Relaxed structures: Im-3m Na(110) on P63/mcm Ti5Si3(10-10)

6 cells of Na(110) on 2 of Ti5Si3(10-10), with [1-1-1] along [1-210]; the film is strained by +2.7% and −0.4% in the plane and −0.6% along its normal. The learned potential PET-MAD placed the film on the substrate, for up to three pairs of terminations. DFT then relaxed up to 6 Å on each side of the interface, with the rest of the substrate held and the rest of the film rigid, and the same atoms of each slab alone.

The interface (Na24Si24Ti40), relaxed in r2SCAN+rVV10:
88
Lattice="0 7.44 0 -10.207 0 0 0 0 35.84" pbc="T T F"
Si -8.931 2.251 6.544
Si -3.827 2.251 6.544
Si -6.381 5.204 6.543
Si -1.277 5.204 6.543
Ti -7.657 0.009 6.914
Ti -5.103 0.006 6.912
Ti -2.553 0.009 6.914
Ti 0 0.006 6.912
Ti -6.374 2.777 7.401
Ti -1.27 2.777 7.401
Ti -8.929 4.681 7.386
Ti -3.825 4.681 7.386
Si -6.377 0.818 9.046
Si -1.274 0.818 9.046
Si -8.933 6.625 9.044
Si -3.829 6.625 9.044
Ti -8.93 1.898 9.081
Ti -3.826 1.898 9.081
Ti -6.382 5.544 9.081
Ti -1.278 5.544 9.081
Ti -6.381 2.793 10.661
Ti -1.277 2.793 10.661
Ti -8.933 4.647 10.658
Ti -3.83 4.647 10.658
Ti -7.655 0.001 11.188
Ti -5.103 0 11.189
Ti -2.552 0.001 11.188
Ti 0.001 0 11.189
Si -8.931 2.261 11.569
Si -3.828 2.261 11.569
Si -6.379 5.179 11.569
Si -1.276 5.179 11.569
Si -6.379 1.459 12.959
Si -1.276 1.459 12.959
Si -8.931 5.981 12.959
Si -3.828 5.981 12.959
Ti -7.658 3.718 13.336
Ti -5.103 3.72 13.329
Ti -2.55 3.723 13.345
Ti -0.002 3.722 13.374
Ti -8.922 0.92 13.874
Ti -3.832 0.929 13.864
Ti -6.377 6.508 13.872
Ti -1.283 6.522 13.889
Ti -6.372 1.829 15.477
Ti -1.271 1.857 15.463
Si -8.884 2.889 15.492
Si -3.848 2.922 15.475
Si -6.369 4.497 15.475
Si -1.314 4.552 15.509
Ti -8.937 5.577 15.479
Ti -3.836 5.593 15.472
Ti -3.821 0.91 17.008
Ti -6.387 6.504 16.997
Ti -8.931 0.918 17.112
Ti -1.282 6.447 17.245
Ti -10.199 3.689 17.543
Ti -7.582 3.701 17.637
Ti -2.626 3.702 17.622
Ti -5.115 3.705 17.674
Si -6.36 1.428 18.005
Si -1.277 1.497 17.98
Si -8.932 5.902 18.026
Si -3.856 5.973 17.999
Na -3.41 1.211 20.124
Na -6.47 6.265 20.092
Na -9.847 0.445 20.263
Na -9.86 4.182 20.549
Na -3.068 4.931 20.641
Na -6.585 2.662 20.706
Na -4.806 0.078 23.432
Na -1.434 2.569 23.369
Na -8.258 1.364 23.542
Na -8.108 5.121 23.48
Na -1.325 6.331 23.486
Na -4.776 3.8 23.555
Na -9.87 0.088 26.403
Na -3.065 1.328 26.403
Na -6.468 2.568 26.403
Na -9.87 3.808 26.403
Na -3.065 5.048 26.403
Na -6.468 6.288 26.403
Na -4.766 0.092 29.34
Na -8.168 1.332 29.34
Na -1.364 2.572 29.34
Na -4.766 3.812 29.34
Na -8.168 5.052 29.34
Na -1.364 6.292 29.34

The strained slab of Im-3m Na(110) alone (Na24), relaxed in r2SCAN+rVV10:
24
Lattice="0 7.44 0 -10.207 0 0 0 0 22.4" pbc="T T F"
Na -9.855 0.076 6.821
Na -3.063 1.308 6.814
Na -6.449 2.569 6.816
Na -9.857 3.797 6.83
Na -3.059 5.026 6.813
Na -6.442 6.288 6.84
Na -4.747 0.09 9.726
Na -8.155 1.33 9.71
Na -1.365 2.549 9.711
Na -4.766 3.811 9.708
Na -8.164 5.048 9.718
Na -1.361 6.271 9.705
Na -9.862 0.08 12.65
Na -3.058 1.319 12.65
Na -6.46 2.559 12.65
Na -9.862 3.8 12.65
Na -3.058 5.04 12.65
Na -6.46 6.279 12.65
Na -4.758 0.084 15.587
Na -8.161 1.323 15.587
Na -1.356 2.563 15.587
Na -4.758 3.804 15.587
Na -8.161 5.043 15.587
Na -1.356 6.284 15.587

The interface (Na24Si24Ti40), relaxed in r2SCAN+rVV10:
88
Lattice="0 7.44 0 -10.207 0 0 0 0 35.84" pbc="T T F"
Si -8.942 2.916 6.732
Si -3.839 2.916 6.732
Si -6.37 4.53 6.733
Si -1.266 4.53 6.733
Ti -6.388 1.917 6.836
Ti -1.284 1.917 6.836
Ti -8.926 5.529 6.835
Ti -3.823 5.529 6.835
Ti -8.932 0.944 8.315
Ti -3.829 0.944 8.315
Ti -6.378 6.496 8.316
Ti -1.275 6.496 8.316
Ti -7.655 3.721 8.877
Ti -5.104 3.72 8.884
Ti -2.551 3.721 8.877
Ti 0 3.72 8.884
Si -6.381 1.449 9.266
Si -1.277 1.449 9.266
Si -8.931 5.991 9.265
Si -3.827 5.991 9.265
Si -8.929 2.254 10.641
Si -3.825 2.254 10.641
Si -6.379 5.185 10.643
Si -1.275 5.185 10.643
Ti -7.655 0 11.033
Ti -5.104 0 11.034
Ti -2.551 0 11.033
Ti 0 0 11.034
Ti -6.379 2.79 11.55
Ti -1.276 2.79 11.55
Ti -8.931 4.65 11.55
Ti -3.828 4.65 11.55
Si -6.381 0.805 13.164
Si -1.274 0.8 13.166
Ti -8.934 1.861 13.167
Ti -3.824 1.853 13.16
Ti -6.383 5.588 13.161
Ti -1.273 5.579 13.168
Si -8.931 6.641 13.166
Si -3.826 6.636 13.163
Ti -6.378 2.793 14.741
Ti -3.83 4.647 14.739
Ti -1.275 2.78 14.751
Ti -8.934 4.663 14.753
Ti -7.658 0.012 15.331
Ti -5.103 0 15.322
Ti -2.549 7.431 15.328
Ti 0 7.439 15.332
Si -3.824 2.281 15.649
Si -6.383 5.16 15.649
Si -8.932 2.298 15.665
Si -1.28 5.143 15.666
Si -6.366 1.482 17.111
Si -1.273 1.456 17.117
Si -8.931 5.986 17.123
Si -3.837 5.957 17.103
Ti -5.102 3.722 17.422
Ti -7.646 3.739 17.475
Ti -2.561 3.7 17.482
Ti 0 3.721 17.503
Ti -3.816 0.96 17.828
Ti -6.387 6.478 17.831
Ti -8.923 1.015 17.858
Ti -1.281 6.428 17.857
Na -5.584 1.902 20.228
Na -4.574 5.571 20.221
Na -1.571 1.198 20.284
Na -8.615 6.269 20.3
Na -8.636 2.895 20.591
Na -1.525 4.563 20.599
Na -6.781 0.482 23.288
Na -3.374 3.074 23.338
Na -6.706 4.294 23.332
Na -3.283 6.882 23.304
Na -10.161 1.763 23.499
Na -10.122 5.527 23.528
Na -1.632 0.566 26.3
Na -5.034 1.806 26.3
Na -8.437 3.046 26.3
Na -1.632 4.286 26.3
Na -5.034 5.526 26.3
Na -8.437 6.766 26.3
Na -6.735 0.57 29.237
Na -10.137 1.81 29.237
Na -3.333 3.05 29.237
Na -6.735 4.29 29.237
Na -10.137 5.53 29.237
Na -3.333 6.77 29.237

The interface (Na24Si24Ti40), relaxed in r2SCAN+rVV10:
88
Lattice="0 7.44 0 -10.207 0 0 0 0 35.84" pbc="T T F"
Ti -8.931 1.011 6.791
Ti -3.827 1.011 6.791
Ti -6.381 6.434 6.79
Ti -1.278 6.434 6.79
Ti -10.205 3.72 7.218
Ti -7.658 3.722 7.216
Ti -5.101 3.72 7.218
Ti -2.555 3.722 7.216
Si -6.378 1.453 7.435
Si -1.275 1.453 7.435
Si -8.932 5.988 7.439
Si -3.828 5.988 7.439
Si -8.929 2.285 8.981
Si -3.825 2.285 8.981
Si -6.378 5.155 8.98
Si -1.275 5.155 8.98
Ti -7.655 0 9.277
Ti -5.104 0.001 9.278
Ti -2.551 0 9.277
Ti 0 0.001 9.278
Ti -6.379 2.781 9.862
Ti -1.276 2.781 9.862
Ti -8.931 4.658 9.862
Ti -3.828 4.658 9.862
Si -6.379 0.802 11.448
Si -1.276 0.802 11.448
Ti -8.931 1.86 11.448
Ti -3.828 1.86 11.448
Ti -6.379 5.58 11.448
Ti -1.276 5.58 11.448
Si -8.931 6.638 11.448
Si -3.828 6.638 11.448
Ti -6.381 2.795 13.046
Ti -1.274 2.803 13.044
Ti -8.936 4.638 13.044
Ti -3.826 4.64 13.043
Ti -2.545 0.003 13.578
Ti -0.002 0.001 13.586
Ti -7.661 7.437 13.572
Ti -5.101 7.438 13.569
Si -8.942 2.259 13.993
Si -3.813 2.256 13.984
Si -6.388 5.182 13.979
Si -1.274 5.181 13.999
Si -6.38 1.438 15.308
Si -1.279 1.475 15.339
Si -8.925 5.974 15.328
Si -3.827 5.988 15.311
Ti -5.104 3.712 15.723
Ti -10.206 3.725 15.813
Ti -7.654 3.704 15.769
Ti -2.555 3.731 15.8
Ti -8.927 0.898 16.319
Ti -3.835 0.926 16.323
Ti -6.375 6.488 16.326
Ti -1.276 6.562 16.32
Ti -6.377 1.742 17.738
Ti -3.842 5.602 17.736
Ti -1.292 2.048 17.765
Ti -8.9 5.475 17.755
Si -8.851 2.846 17.944
Si -3.96 2.958 17.921
Si -6.306 4.401 17.899
Si -1.298 4.661 17.951
Na -9.637 0.418 19.865
Na -3.37 0.689 19.897
Na -6.442 6.564 19.977
Na -9.983 3.936 20.514
Na -3.073 4.208 20.521
Na -6.583 3.126 20.59
Na -4.871 0.198 23.129
Na -1.451 6.316 23.068
Na -8.257 1.449 23.224
Na -1.49 2.433 23.227
Na -8.223 5.29 23.227
Na -4.844 3.951 23.477
Na -9.953 0.173 26.146
Na -3.148 1.413 26.146
Na -6.551 2.653 26.146
Na -9.953 3.893 26.146
Na -3.148 5.133 26.146
Na -6.551 6.373 26.146
Na -4.849 0.177 29.083
Na -8.251 1.417 29.083
Na -1.447 2.657 29.083
Na -4.849 3.897 29.083
Na -8.251 5.137 29.083
Na -1.447 6.377 29.083
